Relaxed structures from a DFT study of a Si vacancy near the interface of SiO2 on Si(001) (model 3)

They can include metastable forms and reference structures, such as a clean host or a free molecule. Learned potentials proposed many of the starting structures, and made any amorphous part.

A periodic cell (H6O69Si132, charge -2), relaxed in HSE06:
207
Lattice="10.8886 0 0 0 10.8886 0 0.5359 0.1607 30.0152" pbc="T T T"
O 2.866 8.134 0.16
O 8.387 2.612 0.381
Si 3.995 9.25 0.641
Si 4.483 4.042 0.706
Si 1.746 7.018 0.657
Si 1.308 1.286 0.803
Si 7.522 7.294 0.829
Si 9.167 9.056 0.834
Si 7.417 1.427 1.011
Si 9.498 3.592 1.114
Si 2.887 5.361 1.907
Si 2.886 10.884 1.938
Si 0.145 8.142 1.957
Si 5.634 8.185 1.959
Si 5.748 2.706 2.133
Si 8.343 5.436 2.073
Si 8.635 10.796 2.388
Si 10.926 2.287 2.525
Si 4.211 1.381 3.345
Si 1.467 4.04 3.308
Si 4.182 6.837 3.28
Si 1.358 9.673 3.269
Si 9.716 6.798 3.402
Si 6.881 9.598 3.384
Si 6.952 4.169 3.5
Si 10.646 0.368 4.103
Si 8.386 2.662 4.592
Si 2.763 8.263 4.6
Si 2.835 2.754 4.701
Si 0.151 5.42 4.729
Si 5.499 5.541 4.725
Si 8.258 8.194 4.682
Si 5.55 0.066 4.751
Si 9.611 9.741 5.837
Si 1.299 1.371 5.852
Si 6.916 1.512 6.023
Si 9.58 4.086 6.026
Si 1.468 6.881 6.013
Si 4.126 9.582 6.018
Si 4.163 4.151 6.056
Si 6.893 6.872 6.068
Si 2.708 0.08 7.291
Si 8.246 0.084 7.336
Si 10.947 8.317 7.253
Si 5.528 2.798 7.396
Si 10.982 2.755 7.351
Si 2.804 5.525 7.402
Si 8.27 5.489 7.379
Si 5.506 8.247 7.391
Si 4.104 1.435 8.669
Si 9.611 1.414 8.737
Si 1.433 4.131 8.719
Si 9.623 6.915 8.663
Si 1.418 9.589 8.696
Si 6.874 9.632 8.718
Si 6.904 4.145 8.754
Si 4.174 6.872 8.771
Si 5.474 0.112 10.048
Si 10.965 5.518 10.04
Si 8.236 8.227 10.032
Si 2.808 2.788 10.083
Si 8.248 2.775 10.117
Si 5.552 5.503 10.111
Si 2.778 8.248 10.088
Si 10.965 10.93 10.09
Si 1.463 1.408 11.432
Si 9.628 4.163 11.444
Si 1.445 6.83 11.434
Si 6.919 6.877 11.449
Si 4.138 9.647 11.432
Si 9.574 9.554 11.416
Si 6.818 1.446 11.463
Si 4.191 4.133 11.459
Si 5.527 8.278 12.729
Si 8.16 10.891 12.738
Si 11.005 2.772 12.763
Si 2.858 5.505 12.806
Si 8.271 5.508 12.835
Si 10.908 8.146 12.758
Si 2.799 0.09 12.864
Si 5.507 2.817 12.912
Si 9.556 1.37 13.985
Si 1.516 4.1 14.136
Si 4.237 6.942 14.125
Si 1.385 9.494 14.058
Si 6.83 9.566 14.186
Si 4.15 1.446 14.314
Si 6.919 4.208 14.257
Si 9.609 6.84 14.252
Si 10.821 10.797 15.317
Si 8.322 2.719 15.444
Si 2.771 8.22 15.447
Si 11.055 5.431 15.494
Si 5.717 5.799 15.581
Si 8.188 8.215 15.581
Si 5.527 10.933 15.62
Si 2.987 3.017 15.676
O 0.975 0.879 16.128
Si 10.051 3.696 16.689
Si 7.218 1.194 16.848
Si 4.168 4.665 16.786
Si 1.743 6.594 16.795
Si 9.332 9.784 16.817
Si 3.969 9.64 16.852
Si 0.758 2.067 17.198
O 2.273 2.658 17.168
Si 6.865 7.143 17.221
O 2.967 5.649 17.347
O 8.3 10.951 17.363
H 3.064 10.565 17.59
H 9.638 4.101 18.045
O 4.969 4.05 18.072
O 1.012 7.23 18.106
O 9.94 9.025 18.149
O 6.707 2.042 18.154
Si 5.337 8.533 18.361
O 11.167 1.367 18.576
Si 6.25 3.438 18.825
O 7.497 4.483 18.893
O 9.511 6.482 18.924
Si 10.574 7.715 18.869
Si 7.944 6.043 19.122
O 5.948 9.816 19.214
O 4.779 7.514 19.545
Si 10.894 1.285 20.153
O 5.766 3.14 20.325
O 11.044 8.164 20.352
O 9.308 1.199 20.522
O 4.653 0.782 20.734
O 7.735 6.29 20.738
Si 5.637 10.395 20.695
O 0.677 10.797 20.701
O 0.631 2.613 20.794
O 3.225 2.923 21.075
Si 4.705 2.327 21.217
Si 4.599 7.658 21.153
Si 10.927 9.443 21.327
O 7.029 10.881 21.327
O 1.608 4.955 21.496
O 3.091 7.219 21.524
O 4.919 9.205 21.535
Si 8.582 0.229 21.608
O 9.344 9.693 21.574
Si 1.774 3.336 21.66
O 5.582 6.719 22.019
Si 7.058 6.09 22.206
Si 2.366 6.067 22.394
O 5.253 2.475 22.731
O 6.97 4.528 22.651
O 0.783 9.163 22.72
O 8.731 0.872 23.067
O 1.536 2.822 23.166
O 3.479 5.236 23.214
O 7.811 6.869 23.414
O 1.375 6.737 23.465
Si 6.216 3.445 23.603
H 1.947 3.258 23.916
Si 0.7 8.121 23.951
O 10.061 7.808 24.288
O 7.234 2.507 24.428
Si 8.119 1.154 24.527
O 5.331 4.251 24.686
Si 3.95 5.074 24.746
Si 8.664 7.193 24.763
O 7.221 10.766 24.998
O 1.435 8.73 25.227
O 2.76 4.218 25.445
O 4.17 6.531 25.382
O 9.385 1.408 25.487
O 8.915 5.83 25.61
O 7.979 8.324 25.702
O 5.487 8.818 25.875
Si 6.944 9.532 26.031
H 2.917 10.595 26.026
O 0.843 2.574 26.198
Si 4.59 7.617 26.516
Si 2.177 9.419 26.497
Si 10.215 2.159 26.651
Si 2.109 3.44 26.719
O 9.415 3.537 26.968
Si 9.058 5.118 27.07
O 3.236 8.309 27.066
O 3.263 2.486 27.323
O 5.345 4.104 27.462
O 7.068 10.173 27.512
O 5.427 6.777 27.622
O 1.079 9.876 27.583
O 1.647 4.527 27.795
O 7.642 5.308 27.804
O 10.347 1.098 27.857
O 5.582 1.442 27.905
O 10.253 5.833 27.9
Si 4.668 2.76 28.091
Si 6.076 5.384 28.163
Si 6.296 0.171 28.647
Si 11.046 10.723 28.628
Si 0.64 5.325 28.783
O 9.943 9.735 29.268
O 5.163 10.108 29.296
O 1.476 6.573 29.357
H 7.746 7.239 29.409
O 4.417 3.102 29.641
O 7.33 0.737 29.741
O 1.043 0.382 29.838
O 5.856 5.269 29.757
H 2.292 2.505 29.903
O 11.019 4.317 29.924

A periodic cell (H6O69Si132), relaxed in HSE06:
207
Lattice="10.8886 0 0 0 10.8886 0 0.5359 0.1607 30.0152" pbc="T T T"
H 1.833 2.459 0.141
O 2.806 8.183 0.209
O 8.372 2.67 0.319
Si 4.394 4.136 0.663
Si 3.946 9.288 0.664
Si 7.276 1.555 0.838
Si 1.653 7.151 0.776
Si 7.56 7.364 0.824
Si 1.316 1.294 0.864
Si 9.225 9.133 0.877
Si 9.495 3.651 1.02
Si 2.787 5.38 1.918
Si 5.595 8.147 1.921
Si 2.893 0.034 2.047
Si 8.421 5.504 2.04
Si 5.712 2.807 2.058
Si 0.172 8.398 2.224
Si 8.283 10.826 2.212
Si 10.864 2.334 2.471
Si 4.302 1.417 3.324
Si 4.22 6.75 3.265
Si 1.456 4 3.357
Si 7.031 4.153 3.414
Si 9.757 6.836 3.443
Si 6.775 9.519 3.402
Si 1.563 9.874 3.68
Si 9.583 0.886 3.922
Si 2.895 2.707 4.682
Si 0.177 5.413 4.75
Si 5.576 5.462 4.727
Si 2.898 8.183 4.679
Si 8.247 8.187 4.68
Si 5.534 0.035 4.778
Si 8.277 2.667 4.8
Si 1.56 1.067 5.73
Si 9.55 9.826 5.765
Si 1.506 6.856 6.037
Si 6.843 1.424 6.147
Si 9.701 4.019 6.071
Si 4.187 4.118 6.062
Si 6.956 6.802 6.077
Si 4.242 9.481 6.1
Si 0.182 2.515 7.24
Si 10.977 8.36 7.19
Si 8.334 5.419 7.392
Si 2.827 5.475 7.416
Si 5.596 8.14 7.446
Si 2.853 10.865 7.369
Si 8.238 10.915 7.402
Si 5.516 2.795 7.459
Si 9.682 6.895 8.625
Si 9.659 1.342 8.74
Si 4.169 1.384 8.738
Si 1.482 3.986 8.655
Si 1.453 9.541 8.71
Si 6.95 4.108 8.781
Si 4.206 6.802 8.797
Si 6.917 9.539 8.78
Si 11.017 5.435 9.975
Si 2.841 2.726 10.112
Si 8.301 2.725 10.118
Si 5.59 5.452 10.141
Si 2.808 8.186 10.099
Si 8.3 8.151 10.061
Si 5.531 10.933 10.091
Si 11.006 10.873 10.111
Si 9.669 4.128 11.431
Si 1.484 6.743 11.417
Si 9.625 9.49 11.436
Si 4.162 9.591 11.45
Si 1.494 1.354 11.456
Si 6.878 1.391 11.478
Si 4.231 4.076 11.478
Si 6.957 6.824 11.474
Si 5.56 8.23 12.744
Si 11.038 2.736 12.765
Si 2.897 5.451 12.818
Si 8.312 5.455 12.845
Si 10.955 8.069 12.757
Si 8.207 10.833 12.75
Si 5.553 2.762 12.921
Si 2.832 10.925 12.884
Si 9.589 1.331 13.986
Si 1.547 4.058 14.147
Si 4.267 6.895 14.139
Si 1.42 9.431 14.063
Si 6.863 9.523 14.197
Si 4.187 1.401 14.321
Si 6.954 4.163 14.269
Si 9.643 6.791 14.263
Si 10.855 10.752 15.311
Si 8.357 2.675 15.451
Si 11.089 5.389 15.508
Si 2.806 8.175 15.465
Si 5.75 5.76 15.591
Si 8.219 8.171 15.586
Si 5.563 10.896 15.628
Si 3.019 2.971 15.684
O 1.015 0.842 16.101
Si 10.085 3.652 16.694
Si 4.2 4.621 16.796
Si 1.772 6.553 16.82
Si 9.366 9.745 16.818
Si 7.251 1.158 16.862
Si 3.996 9.615 16.854
Si 0.788 2.015 17.192
O 2.304 2.607 17.167
Si 6.889 7.117 17.231
O 2.998 5.603 17.351
O 8.331 10.909 17.357
H 3.081 10.552 17.56
H 9.663 4.059 18.046
O 5.007 4.006 18.069
O 1.039 7.185 18.128
O 9.978 8.984 18.136
O 6.748 2.011 18.161
Si 5.363 8.527 18.373
O 11.17 1.306 18.552
Si 6.287 3.405 18.838
O 7.529 4.456 18.895
O 9.531 6.451 18.929
Si 10.597 7.681 18.883
Si 7.965 6.016 19.133
O 5.97 9.813 19.218
O 4.789 7.508 19.539
Si 10.9 1.266 20.137
O 5.796 3.118 20.333
O 11.04 8.15 20.364
O 9.315 1.197 20.514
O 4.654 0.78 20.73
O 0.648 2.607 20.736
O 7.731 6.287 20.737
Si 5.645 10.398 20.7
O 0.681 10.785 20.699
O 3.236 2.938 21.045
Si 4.59 7.663 21.147
Si 4.705 2.325 21.212
Si 10.921 9.44 21.329
O 7.03 10.892 21.343
O 1.596 4.957 21.453
O 3.075 7.231 21.5
O 4.919 9.206 21.529
Si 8.586 0.242 21.613
Si 1.776 3.339 21.616
O 9.341 9.701 21.583
O 5.567 6.721 22.014
Si 7.042 6.095 22.201
Si 2.344 6.071 22.354
O 5.23 2.485 22.736
O 6.953 4.538 22.65
O 0.768 9.162 22.727
O 8.745 0.903 23.07
O 1.527 2.823 23.124
O 3.463 5.238 23.173
O 1.353 6.726 23.438
O 7.786 6.88 23.415
Si 6.189 3.462 23.599
H 1.936 3.265 23.871
Si 0.678 8.103 23.937
O 10.044 7.79 24.299
O 7.215 2.538 24.431
Si 8.119 1.201 24.518
O 5.3 4.274 24.683
Si 3.927 5.112 24.703
Si 8.632 7.209 24.759
O 7.229 10.808 24.994
O 1.407 8.705 25.225
O 4.138 6.576 25.33
O 2.727 4.297 25.436
O 9.362 1.481 25.511
O 8.853 5.855 25.639
O 7.952 8.351 25.697
O 5.45 8.855 25.78
H 2.873 10.633 25.936
Si 6.905 9.557 25.977
O 0.756 2.764 26.262
Si 4.556 7.668 26.446
Si 2.158 9.456 26.439
Si 10.158 2.244 26.685
Si 2.043 3.617 26.733
O 3.23 8.377 27.045
O 9.317 3.585 27.058
Si 8.989 5.174 27.104
O 3.134 2.625 27.391
O 5.297 4.159 27.462
O 1.078 9.931 27.547
O 6.941 10.173 27.485
O 5.387 6.846 27.577
O 5.414 1.456 27.815
O 1.664 4.788 27.78
O 10.344 1.159 27.877
O 7.585 5.384 27.863
O 10.173 5.912 27.946
Si 4.588 2.822 28.061
Si 6.008 5.46 28.139
Si 6.17 0.221 28.558
Si 11.099 10.798 28.601
Si 0.593 5.458 28.793
O 10.047 9.807 29.34
H 7.843 7.3 29.398
O 5.086 10.199 29.351
O 1.278 6.723 29.543
O 7.239 0.873 29.576
O 4.427 3.124 29.641
O 5.742 5.385 29.741
O 1.165 0.473 29.764
O 11.051 4.322 29.86

A periodic cell (H6O69Si132, charge +1, net moment 1 μB), relaxed in HSE06:
207
Lattice="10.8886 0 0 0 10.8886 0 0.5359 0.1607 30.0152" pbc="T T T"
O 2.83 8.132 0.181
O 8.355 2.644 0.318
Si 4.409 4.076 0.643
Si 3.948 9.253 0.632
Si 1.692 7.043 0.655
Si 1.266 1.245 0.801
Si 7.29 1.505 0.843
Si 7.496 7.315 0.786
Si 9.153 9.074 0.776
Si 9.477 3.643 0.991
Si 2.82 5.345 1.9
Si 5.594 8.151 1.933
Si 2.853 0.021 2.01
Si 8.361 5.462 2.015
Si 0.083 8.181 2.021
Si 5.689 2.736 2.068
Si 8.351 10.79 2.202
Si 10.901 2.37 2.426
Si 4.23 6.728 3.248
Si 1.554 9.471 3.299
Si 4.242 1.385 3.358
Si 1.46 4.022 3.353
Si 7.01 4.108 3.407
Si 9.709 6.771 3.416
Si 6.801 9.531 3.396
Si 9.699 0.886 3.888
Si 2.889 2.763 4.708
Si 0.167 5.417 4.75
Si 5.607 5.478 4.74
Si 2.886 8.133 4.694
Si 8.281 8.208 4.666
Si 5.539 0.037 4.771
Si 8.327 2.661 4.796
Si 9.634 9.804 5.781
Si 1.531 1.419 6.054
Si 6.87 1.426 6.129
Si 9.671 4.077 6.098
Si 4.214 4.153 6.077
Si 1.494 6.838 6.062
Si 6.955 6.864 6.081
Si 4.189 9.536 6.077
Si 11.005 8.357 7.235
Si 8.294 0.067 7.393
Si 0.141 2.724 7.436
Si 2.85 5.502 7.445
Si 8.309 5.477 7.41
Si 5.571 8.206 7.434
Si 2.826 10.91 7.408
Si 5.544 2.808 7.458
Si 9.677 6.924 8.66
Si 4.182 1.422 8.755
Si 9.648 1.392 8.8
Si 1.503 4.112 8.777
Si 6.948 4.141 8.797
Si 4.217 6.853 8.811
Si 1.452 9.572 8.752
Si 6.934 9.584 8.763
Si 5.553 0.086 10.102
Si 2.858 2.764 10.147
Si 11.018 5.523 10.058
Si 2.822 8.226 10.13
Si 8.293 8.194 10.074
Si 11.007 10.911 10.146
Si 8.288 2.77 10.162
Si 5.591 5.489 10.156
Si 1.505 1.389 11.483
Si 6.872 1.435 11.513
Si 4.239 4.119 11.508
Si 9.674 4.167 11.468
Si 1.493 6.813 11.475
Si 6.963 6.857 11.49
Si 9.618 9.53 11.46
Si 4.185 9.632 11.466
Si 11.046 2.77 12.793
Si 2.901 5.488 12.849
Si 10.952 8.124 12.796
Si 5.569 8.262 12.764
Si 8.205 10.873 12.774
Si 2.848 0.073 12.904
Si 8.315 5.494 12.873
Si 5.554 2.803 12.956
Si 9.593 1.365 14.008
Si 1.43 9.474 14.088
Si 1.554 4.089 14.176
Si 4.277 6.929 14.16
Si 6.871 9.554 14.218
Si 4.192 1.435 14.349
Si 6.962 4.198 14.296
Si 9.649 6.827 14.29
Si 10.866 10.791 15.333
Si 8.366 2.709 15.476
Si 11.092 5.419 15.531
Si 2.812 8.208 15.48
Si 5.757 5.792 15.611
Si 8.229 8.208 15.608
Si 5.567 10.923 15.646
Si 3.023 3 15.716
O 1.029 0.901 16.091
Si 10.093 3.683 16.723
Si 4.206 4.653 16.819
Si 1.779 6.586 16.835
Si 9.38 9.78 16.845
Si 7.256 1.185 16.877
Si 4 9.644 16.871
Si 0.795 2.043 17.215
O 2.31 2.639 17.198
Si 6.899 7.143 17.243
O 3.004 5.638 17.364
O 8.339 10.941 17.371
H 3.084 10.582 17.575
O 5.012 4.04 18.089
H 9.67 4.091 18.073
O 1.047 7.223 18.136
O 6.743 2.035 18.168
O 9.984 9.014 18.16
Si 5.366 8.544 18.381
O 11.167 1.29 18.545
Si 6.292 3.429 18.851
O 7.537 4.476 18.894
O 9.539 6.474 18.929
Si 10.605 7.705 18.9
Si 7.976 6.033 19.136
O 5.974 9.829 19.221
O 4.792 7.519 19.538
Si 10.902 1.269 20.136
O 5.807 3.132 20.345
O 11.053 8.159 20.381
O 9.318 1.202 20.517
O 4.656 0.79 20.73
O 0.653 2.623 20.701
O 7.737 6.299 20.736
Si 5.646 10.408 20.704
O 0.687 10.796 20.714
O 3.242 2.953 21.031
Si 4.593 7.669 21.147
Si 4.707 2.335 21.211
Si 10.928 9.45 21.344
O 7.032 10.9 21.344
O 1.599 4.966 21.442
O 3.079 7.239 21.5
O 4.925 9.211 21.531
Si 8.588 0.243 21.611
Si 1.776 3.347 21.593
O 9.344 9.704 21.583
O 5.568 6.718 22.009
Si 7.043 6.096 22.194
Si 2.35 6.074 22.346
O 6.965 4.538 22.649
O 5.226 2.491 22.738
O 0.767 9.171 22.748
O 8.741 0.894 23.072
O 1.516 2.817 23.093
O 3.469 5.237 23.162
O 1.365 6.726 23.439
O 7.788 6.888 23.402
Si 6.199 3.461 23.593
H 1.953 3.235 23.838
Si 0.684 8.097 23.942
O 10.055 7.771 24.311
O 7.212 2.526 24.434
Si 8.091 1.172 24.511
O 5.318 4.28 24.68
Si 3.925 5.083 24.689
Si 8.634 7.197 24.745
O 7.188 10.783 24.977
O 1.409 8.689 25.241
O 2.74 4.215 25.39
O 4.097 6.532 25.364
O 9.324 1.41 25.531
O 8.834 5.829 25.612
O 7.956 8.334 25.692
O 5.446 8.808 25.784
Si 6.895 9.527 25.961
H 2.881 10.614 25.96
O 0.768 2.647 26.19
Si 4.549 7.63 26.456
Si 2.167 9.431 26.451
Si 10.161 2.192 26.652
Si 2.044 3.512 26.663
O 9.359 3.557 27.022
Si 8.988 5.136 27.063
O 3.236 8.354 27.068
O 3.142 2.546 27.356
O 5.277 4.124 27.455
O 6.945 10.141 27.475
O 5.39 6.809 27.587
O 1.093 9.907 27.575
O 1.623 4.662 27.712
O 5.442 1.437 27.825
O 7.588 5.316 27.843
O 10.354 1.143 27.883
O 10.167 5.886 27.909
Si 4.579 2.782 28.044
Si 6.012 5.414 28.122
Si 6.185 0.188 28.547
Si 11.045 10.742 28.584
Si 0.593 5.389 28.711
O 9.943 9.736 29.239
O 5.083 10.174 29.336
O 1.375 6.634 29.396
H 7.748 7.241 29.37
O 7.247 0.81 29.598
O 4.39 3.087 29.628
O 5.765 5.322 29.734
O 11.037 4.319 29.844
O 1.008 0.34 29.869
H 2.319 2.473 29.958

A periodic cell (H6O69Si132), relaxed in HSE06:
207
Lattice="10.8886 0 0 0 10.8886 0 0.5359 0.1607 30.0152" pbc="T T T"
O 2.812 8.169 0.174
O 8.328 2.651 0.322
H 1.529 2.682 0.633
Si 1.706 7.019 0.604
Si 3.885 9.333 0.648
Si 4.402 4.028 0.67
Si 7.457 7.466 0.755
Si 9.206 9.129 0.847
Si 7.405 1.457 0.983
Si 9.379 3.762 0.954
Si 1.036 1.377 1.138
Si 2.833 5.359 1.88
Si 8.255 5.572 1.933
Si 5.573 8.261 1.946
Si 2.742 0.023 2.026
Si 0.122 8.09 1.95
Si 5.692 2.68 2.087
Si 8.664 10.81 2.454
Si 10.489 2.617 2.696
Si 4.219 6.774 3.24
Si 4.19 1.359 3.348
Si 1.402 4.088 3.334
Si 6.968 4.188 3.347
Si 1.394 9.494 3.325
Si 9.68 6.765 3.377
Si 6.888 9.575 3.408
Si 10.645 10.816 4.375
Si 8.596 2.853 4.453
Si 2.86 8.17 4.629
Si 5.571 0.059 4.735
Si 2.777 2.72 4.658
Si 5.519 5.452 4.697
Si 8.222 8.11 4.689
Si 0.183 5.495 4.755
Si 1.258 1.323 5.832
Si 7.102 1.448 5.874
Si 4.169 4.067 6.021
Si 9.581 9.497 6.005
Si 4.172 9.556 6.018
Si 9.679 4.148 6.064
Si 6.865 6.797 6.066
Si 1.546 6.854 6.059
Si 5.648 2.747 7.283
Si 2.711 10.911 7.265
Si 10.988 2.708 7.363
Si 2.857 5.45 7.409
Si 8.259 5.456 7.394
Si 5.518 8.2 7.397
Si 11.013 8.196 7.357
Si 8.282 10.917 7.351
Si 4.179 1.387 8.584
Si 1.478 4.067 8.72
Si 6.92 4.09 8.75
Si 9.65 6.822 8.707
Si 1.45 9.558 8.729
Si 6.889 9.58 8.72
Si 9.628 1.369 8.754
Si 4.195 6.826 8.779
Si 5.488 0.061 10.033
Si 2.885 2.732 10.046
Si 8.268 8.184 10.035
Si 8.262 2.731 10.123
Si 10.999 5.436 10.062
Si 5.577 5.461 10.111
Si 2.806 8.202 10.104
Si 10.995 10.899 10.108
Si 1.52 1.372 11.418
Si 1.464 6.785 11.441
Si 6.948 6.835 11.449
Si 9.6 9.514 11.419
Si 4.164 9.604 11.437
Si 6.827 1.402 11.457
Si 4.219 4.094 11.455
Si 9.65 4.105 11.46
Si 5.557 8.24 12.73
Si 8.178 10.853 12.728
Si 11.05 2.728 12.759
Si 2.884 5.463 12.806
Si 8.3 5.471 12.839
Si 10.928 8.106 12.762
Si 5.531 2.783 12.911
Si 2.829 10.939 12.868
Si 9.583 1.33 13.969
Si 1.538 4.07 14.142
Si 4.26 6.905 14.122
Si 1.406 9.459 14.056
Si 6.857 9.535 14.187
Si 4.174 1.418 14.313
Si 6.941 4.178 14.26
Si 9.628 6.808 14.261
Si 10.843 10.765 15.316
Si 8.356 2.687 15.43
Si 2.792 8.185 15.439
Si 11.077 5.402 15.501
Si 5.74 5.775 15.584
Si 8.209 8.19 15.586
Si 5.553 10.91 15.613
Si 3.01 2.987 15.682
O 0.988 0.868 16.107
Si 10.074 3.667 16.69
Si 7.244 1.175 16.845
Si 4.189 4.64 16.791
Si 1.761 6.572 16.808
Si 3.978 9.626 16.827
Si 9.357 9.761 16.823
Si 0.779 2.036 17.205
O 2.295 2.625 17.164
Si 6.874 7.138 17.224
O 2.986 5.623 17.342
O 8.321 10.928 17.353
H 3.059 10.561 17.532
H 9.638 4.082 18.034
O 6.742 2.04 18.137
O 4.997 4.032 18.068
O 1.034 7.215 18.114
O 9.97 9.011 18.148
Si 5.332 8.541 18.356
O 11.185 1.33 18.575
Si 6.285 3.43 18.824
O 7.525 4.483 18.88
O 9.532 6.479 18.926
Si 10.601 7.708 18.888
Si 7.964 6.042 19.118
O 5.92 9.842 19.19
O 4.759 7.528 19.527
Si 10.912 1.287 20.16
O 5.808 3.135 20.322
O 11.066 8.171 20.366
O 9.324 1.211 20.528
O 4.643 0.812 20.738
O 7.724 6.315 20.718
Si 5.622 10.42 20.679
O 0.691 10.805 20.728
O 0.653 2.633 20.761
O 3.245 2.997 21.029
Si 4.574 7.682 21.136
Si 4.706 2.362 21.205
Si 10.932 9.451 21.345
O 7.028 10.889 21.288
O 1.58 4.984 21.537
O 3.066 7.247 21.513
O 4.902 9.227 21.513
Si 8.578 0.231 21.593
Si 1.787 3.362 21.638
O 9.343 9.697 21.563
O 5.561 6.74 21.994
Si 7.039 6.127 22.183
Si 2.359 6.103 22.409
O 6.971 4.57 22.644
O 5.231 2.529 22.728
O 0.759 9.18 22.759
O 8.697 0.855 23.065
O 1.581 2.798 23.133
O 3.498 5.273 23.201
O 7.779 6.938 23.381
O 1.425 6.789 23.527
Si 6.211 3.488 23.59
H 2.001 3.235 23.877
Si 0.686 8.146 23.995
O 10.055 7.773 24.308
O 7.224 2.54 24.411
Si 8.087 1.178 24.511
O 5.349 4.301 24.693
Si 3.956 5.102 24.728
Si 8.62 7.228 24.737
O 7.174 10.818 25.033
O 1.335 8.791 25.315
O 2.775 4.213 25.409
O 4.136 6.547 25.407
O 9.357 1.434 25.472
O 8.786 5.848 25.583
O 7.965 8.372 25.689
O 5.464 8.833 25.89
Si 6.915 9.559 26.03
H 2.932 10.62 25.98
O 0.814 2.611 26.162
Si 4.559 7.638 26.525
Si 2.177 9.484 26.516
Si 10.184 2.209 26.609
Si 2.097 3.454 26.665
O 9.383 3.581 26.947
Si 9.001 5.156 27.03
O 3.217 8.352 27.085
O 3.225 2.48 27.305
O 5.307 4.112 27.483
O 7.021 10.17 27.54
O 5.39 6.794 27.647
O 1.649 4.562 27.738
O 1.193 10.037 27.689
O 10.319 1.173 27.843
O 10.23 5.9 27.803
O 7.621 5.329 27.852
O 5.587 1.487 27.976
Si 4.612 2.77 28.087
Si 6.042 5.398 28.163
Si 6.276 0.182 28.664
Si 0.616 5.379 28.665
Si 11.089 10.886 28.653
O 1.449 6.607 29.298
H 7.736 7.39 29.33
O 10.034 9.866 29.336
O 5.103 10.179 29.341
O 4.272 3.107 29.634
O 7.346 0.668 29.789
O 10.96 4.367 29.799
O 5.806 5.258 29.767
O 0.996 0.704 29.869
